Relaxed structures: R3m GeTe(11-20) on Pn-3m Cu2O(110)

1 cell of GeTe(11-20) on 1 of Cu2O(110), with [1-10-1] along [001]; the film is strained by +1.5% and −3.4% in the plane and +0.8% along its normal. The learned potential PET-MAD placed the film on the substrate, for up to three pairs of terminations. DFT then relaxed up to 6 Å on each side of the interface, with the rest of the substrate held and the rest of the film rigid, and the same atoms of each slab alone.

The interface (32 Cu, 11 Ge, 16 O and 11 Te atoms), relaxed in r2SCAN+rVV10:
70
Lattice="4.2398 0 0 0 5.996 0 0 0 60.48" pbc="T T F"
Cu 1.817 3.002 7.531
O 2.245 0.005 8.213
O 0.049 3.002 8.184
Cu 3.363 1.411 8.342
Cu 3.365 4.595 8.346
Cu 1.143 0.005 9.66
Cu 0.923 2.997 9.847
O 0.05 0.005 11.16
Cu 3.24 1.518 11.203
O 2.153 3.004 11.227
Cu 3.244 4.486 11.198
Cu 1.06 0 12.682
Cu 1.06 2.998 12.682
O 2.12 0 14.181
Cu 3.18 1.499 14.181
O 0 2.998 14.181
Cu 3.18 4.497 14.181
Cu 1.06 0 15.68
Cu 1.06 2.998 15.68
O 0 0 17.179
Cu 3.18 1.499 17.179
O 2.12 2.998 17.179
Cu 3.18 4.497 17.179
Cu 1.06 0 18.678
Cu 1.06 2.998 18.678
O 2.12 0 20.177
Cu 3.18 1.499 20.177
O 0 2.998 20.177
Cu 3.18 4.497 20.177
Cu 1.06 0 21.676
Cu 1.06 2.998 21.676
O 0 0 23.175
Cu 3.18 1.499 23.175
O 2.12 2.998 23.175
Cu 3.18 4.497 23.175
Cu 1.06 0 24.674
Cu 1.06 2.998 24.674
Cu 3.195 4.5 26.147
Cu 3.199 1.495 26.168
O 0.011 3.001 26.171
O 2.132 5.995 26.156
Cu 1.117 3.009 27.641
Cu 1.036 5.971 27.633
Cu 3.21 1.472 28.974
O 2.175 2.971 29.099
Cu 3.196 4.455 29.131
O 0.02 5.952 29.164
Cu 1.528 0.005 30.324
Ge 2.223 4.318 31.846
Te 2.263 1.671 32.031
Te 0.031 4.644 33.808
Ge 0.262 1.49 33.951
Te 2.261 1.687 36.095
Ge 2.412 4.441 36.106
Ge 0.375 1.559 38.15
Te 0.111 4.67 38.152
Te 2.231 1.672 40.257
Ge 2.495 4.557 40.255
Ge 0.375 1.559 42.36
Te 0.111 4.67 42.362
Te 2.231 1.672 44.467
Ge 2.495 4.557 44.465
Ge 0.375 1.559 46.57
Te 0.111 4.67 46.572
Ge 2.381 4.418 48.546
Te 2.25 1.696 48.631
Te 0.065 4.707 50.832
Ge 0.178 1.571 51.037
Ge 2.217 4.443 52.662
Te 2.224 1.737 52.923

The strained slab of R3m GeTe(11-20) alone (11 Ge and 11 Te atoms), relaxed in r2SCAN+rVV10:
22
Lattice="4.2398 0 0 0 5.996 0 0 0 34.56" pbc="T T F"
Te 2.21 1.646 6.753
Ge 2.202 4.315 6.996
Ge 0.176 1.484 8.65
Te 0.055 4.613 8.832
Te 2.237 1.608 10.971
Ge 2.377 4.323 11.104
Ge 0.385 1.469 13.071
Te 0.122 4.581 13.073
Te 2.242 1.583 15.178
Ge 2.505 4.467 15.176
Ge 0.385 1.469 17.281
Te 0.122 4.581 17.283
Te 2.242 1.583 19.387
Ge 2.505 4.467 19.386
Ge 0.385 1.469 21.49
Te 0.122 4.581 21.492
Ge 2.391 4.329 23.466
Te 2.26 1.606 23.551
Te 0.076 4.618 25.752
Ge 0.189 1.482 25.958
Ge 2.227 4.354 27.582
Te 2.234 1.647 27.844
